Relaxed structures: R-3m RbLuO2(10-14) on P63/mmc WSe2(0001)

3 cells of RbLuO2(10-14) on 8 of WSe2(0001), with [1-210] along [11-20]; the film is strained by +1.2% and −2.0% in the plane and +0.3% along its normal. The learned potential PET-MAD placed the film on the substrate, for up to three pairs of terminations. DFT then relaxed up to 6 Å on each side of the interface, with the rest of the substrate held and the rest of the film rigid, and the same atoms of each slab alone.

The interface (24 Lu, 48 O, 24 Rb, 64 Se and 32 W atoms), relaxed in r2SCAN+rVV10:
192
Lattice="3.2993 0 0 0 22.8584 0 0 0 57.6" pbc="T T F"
Se 1.656 0.946 6.503
Se 0.006 3.803 6.503
Se 1.656 6.66 6.503
Se 0.006 9.518 6.503
Se 1.656 12.375 6.503
Se 0.006 15.232 6.503
Se 1.656 18.089 6.503
Se 0.006 20.947 6.503
W 0.004 1.898 8.167
W 1.653 4.755 8.167
W 0.004 7.613 8.167
W 1.653 10.47 8.167
W 0.004 13.327 8.167
W 1.653 16.185 8.167
W 0.004 19.042 8.167
W 1.653 21.899 8.167
Se 1.653 0.945 9.827
Se 0.004 3.802 9.827
Se 1.653 6.66 9.827
Se 0.004 9.517 9.827
Se 1.653 12.374 9.827
Se 0.004 15.232 9.827
Se 1.653 18.089 9.827
Se 0.004 20.946 9.827
Se 0 1.905 13.143
Se 1.65 4.762 13.143
Se 0 7.619 13.143
Se 1.65 10.477 13.143
Se 0 13.334 13.143
Se 1.65 16.191 13.143
Se 0 19.049 13.143
Se 1.65 21.906 13.143
W 1.65 0.952 14.809
W 0 3.81 14.809
W 1.65 6.667 14.809
W 0 9.524 14.809
W 1.65 12.382 14.809
W 0 15.239 14.809
W 1.65 18.096 14.809
W 0 20.953 14.809
Se 0 1.905 16.476
Se 1.65 4.762 16.476
Se 0 7.619 16.476
Se 1.65 10.477 16.476
Se 0 13.334 16.476
Se 1.65 16.191 16.476
Se 0 19.049 16.476
Se 1.65 21.906 16.476
Se 1.65 0.952 19.685
Se 0 3.81 19.685
Se 1.65 6.667 19.685
Se 0 9.524 19.685
Se 1.65 12.382 19.685
Se 0 15.239 19.685
Se 1.65 18.096 19.685
Se 0 20.953 19.685
W 0 1.905 21.351
W 1.65 4.762 21.351
W 0 7.619 21.351
W 1.65 10.477 21.351
W 0 13.334 21.351
W 1.65 16.191 21.351
W 0 19.049 21.351
W 1.65 21.906 21.351
Se 1.65 0.952 23.017
Se 0 3.81 23.017
Se 1.65 6.667 23.017
Se 0 9.524 23.017
Se 1.65 12.382 23.017
Se 0 15.239 23.017
Se 1.65 18.096 23.017
Se 0 20.953 23.017
Se 3.245 1.906 26.328
Se 1.608 4.762 26.31
Se 3.281 7.61 26.292
Se 1.65 10.482 26.27
Se 0.003 13.336 26.258
Se 1.645 16.205 26.265
Se 3.276 19.069 26.294
Se 1.606 21.904 26.328
W 3.299 9.529 27.935
W 1.655 12.398 27.934
W 3.298 15.234 27.922
W 1.63 18.102 27.946
W 1.593 0.945 27.99
W 3.253 3.829 27.985
W 1.626 6.67 27.968
W 3.259 20.947 27.995
Se 3.234 1.916 29.634
Se 3.282 7.638 29.628
Se 1.657 10.5 29.587
Se 0.006 13.343 29.61
Se 1.649 16.174 29.583
Se 3.274 19.028 29.638
Se 1.605 4.781 29.662
Se 1.603 21.894 29.671
Rb 0.984 17.295 32.74
Rb 1.125 2.044 32.772
Rb 0.94 9.636 32.758
O 2.687 4.488 32.911
O 2.637 12.109 32.899
O 2.681 19.753 32.889
Lu 1.03 5.851 33.193
Lu 0.992 13.476 33.177
Lu 1.036 21.118 33.176
O 2.668 7.354 33.306
O 2.645 14.986 33.292
O 2.692 22.618 33.304
O 1.023 5.99 35.3
O 1.004 13.615 35.288
O 1.032 21.236 35.29
Rb 2.683 3.592 35.513
Lu 2.67 7.49 35.525
Rb 2.658 11.216 35.501
Lu 2.657 15.114 35.514
Rb 2.669 18.838 35.496
Lu 2.682 22.733 35.522
O 1.031 1.317 35.784
O 1.02 8.932 35.78
O 1.011 16.557 35.778
O 2.673 7.49 37.752
O 2.673 15.109 37.752
O 2.673 22.729 37.752
Lu 1.023 1.38 38.015
Rb 1.023 5.195 38.022
Lu 1.023 8.999 38.015
Rb 1.023 12.814 38.022
Lu 1.023 16.619 38.015
Rb 1.023 20.434 38.022
O 2.672 2.894 38.287
O 2.672 10.514 38.287
O 2.672 18.133 38.287
O 1.023 1.395 40.255
O 1.023 9.014 40.255
O 1.023 16.634 40.255
Lu 2.672 2.905 40.519
Rb 2.673 6.719 40.526
Lu 2.672 10.524 40.519
Rb 2.673 14.339 40.526
Lu 2.672 18.143 40.519
Rb 2.673 21.958 40.526
O 1.023 4.419 40.791
O 1.023 12.038 40.791
O 1.023 19.658 40.791
O 2.673 2.919 42.759
O 2.673 10.539 42.759
O 2.673 18.158 42.759
Rb 1.023 0.624 43.03
Lu 1.023 4.429 43.023
Rb 1.023 8.244 43.03
Lu 1.023 12.048 43.023
Rb 1.023 15.863 43.03
Lu 1.023 19.668 43.023
O 2.672 5.943 43.295
O 2.672 13.563 43.295
O 2.672 21.182 43.295
O 1.023 4.444 45.263
O 1.023 12.063 45.263
O 1.023 19.683 45.263
Rb 2.673 2.149 45.533
Lu 2.672 5.953 45.527
Rb 2.673 9.768 45.533
Lu 2.672 13.573 45.527
Rb 2.673 17.388 45.533
Lu 2.672 21.192 45.527
O 1.023 7.468 45.798
O 1.023 15.087 45.798
O 1.023 22.706 45.798
O 2.673 6 47.786
O 2.673 13.619 47.786
O 2.673 21.238 47.786
Rb 1.025 3.761 48.079
Lu 1.022 7.456 48.065
Rb 1.025 11.38 48.079
Lu 1.022 15.075 48.065
Rb 1.025 19 48.079
Lu 1.022 22.695 48.065
O 2.672 1.356 48.264
O 2.672 8.975 48.264
O 2.672 16.595 48.264
O 1.022 7.579 50.298
O 1.022 15.199 50.298
O 1.022 22.818 50.298
Lu 2.671 1.519 50.391
Lu 2.671 9.139 50.391
Lu 2.671 16.758 50.391
O 1.022 2.888 50.682
O 1.022 10.507 50.682
O 1.022 18.127 50.682
Rb 2.676 5.287 51.002
Rb 2.676 12.907 51.002
Rb 2.676 20.526 51.002

The strained slab of R-3m RbLuO2(10-14) alone (24 Lu, 48 O and 24 Rb atoms), relaxed in r2SCAN+rVV10:
96
Lattice="3.2993 0 0 0 22.8584 0 0 0 32" pbc="T T F"
Rb 1.014 2.016 6.875
Rb 1.014 9.635 6.875
Rb 1.013 17.255 6.874
O 2.66 4.454 7.14
O 2.66 12.073 7.14
O 2.66 19.693 7.14
Lu 1.01 5.817 7.429
Lu 1.01 13.436 7.429
Lu 1.01 21.056 7.429
O 2.66 7.335 7.509
O 2.66 14.955 7.509
O 2.66 22.574 7.509
O 1.01 5.976 9.527
O 1.01 13.596 9.527
O 1.01 21.215 9.527
Rb 2.658 3.562 9.731
Lu 2.66 7.478 9.74
Rb 2.661 11.182 9.731
Lu 2.66 15.098 9.74
Rb 2.66 18.801 9.731
Lu 2.66 22.717 9.74
O 1.01 1.295 10
O 1.01 8.915 10.001
O 1.01 16.534 10.001
O 2.659 7.471 11.975
O 2.659 15.09 11.975
O 2.659 22.709 11.975
Lu 1.01 1.361 12.239
Rb 1.01 5.176 12.245
Lu 1.01 8.98 12.239
Rb 1.01 12.795 12.245
Lu 1.01 16.6 12.239
Rb 1.01 20.414 12.245
O 2.659 2.875 12.51
O 2.659 10.494 12.51
O 2.659 18.114 12.51
O 1.01 1.376 14.479
O 1.01 8.995 14.479
O 1.01 16.614 14.479
Lu 2.659 2.885 14.742
Rb 2.66 6.7 14.749
Lu 2.659 10.505 14.742
Rb 2.66 14.319 14.749
Lu 2.659 18.124 14.742
Rb 2.66 21.939 14.749
O 1.009 4.399 15.014
O 1.009 12.019 15.014
O 1.009 19.638 15.014
O 2.659 2.9 16.983
O 2.659 10.519 16.983
O 2.659 18.139 16.983
Lu 1.01 4.41 17.246
Lu 1.01 12.029 17.246
Lu 1.01 19.648 17.246
Rb 1.01 0.605 17.253
Rb 1.01 8.224 17.253
Rb 1.01 15.844 17.253
O 2.659 5.924 17.518
O 2.659 13.543 17.518
O 2.659 21.163 17.518
O 1.01 4.425 19.487
O 1.01 12.044 19.487
O 1.01 19.663 19.487
Rb 2.66 2.129 19.757
Lu 2.659 5.934 19.75
Rb 2.66 9.749 19.757
Lu 2.659 13.554 19.75
Rb 2.66 17.368 19.757
Lu 2.659 21.173 19.75
O 1.009 7.448 20.022
O 1.009 15.068 20.022
O 1.009 22.687 20.022
O 2.659 5.98 22.01
O 2.659 13.6 22.01
O 2.659 21.219 22.01
Rb 1.012 3.741 22.302
Lu 1.009 7.437 22.289
Rb 1.012 11.361 22.302
Lu 1.009 15.056 22.289
Rb 1.012 18.98 22.302
Lu 1.009 22.675 22.289
O 2.659 1.336 22.487
O 2.659 8.956 22.487
O 2.659 16.575 22.487
O 1.009 7.56 24.521
O 1.009 15.18 24.521
O 1.009 22.799 24.521
Lu 2.658 1.5 24.614
Lu 2.658 9.119 24.614
Lu 2.658 16.739 24.614
O 1.009 2.868 24.905
O 1.009 10.488 24.905
O 1.009 18.107 24.905
Rb 2.663 5.268 25.225
Rb 2.663 12.887 25.225
Rb 2.663 20.507 25.225
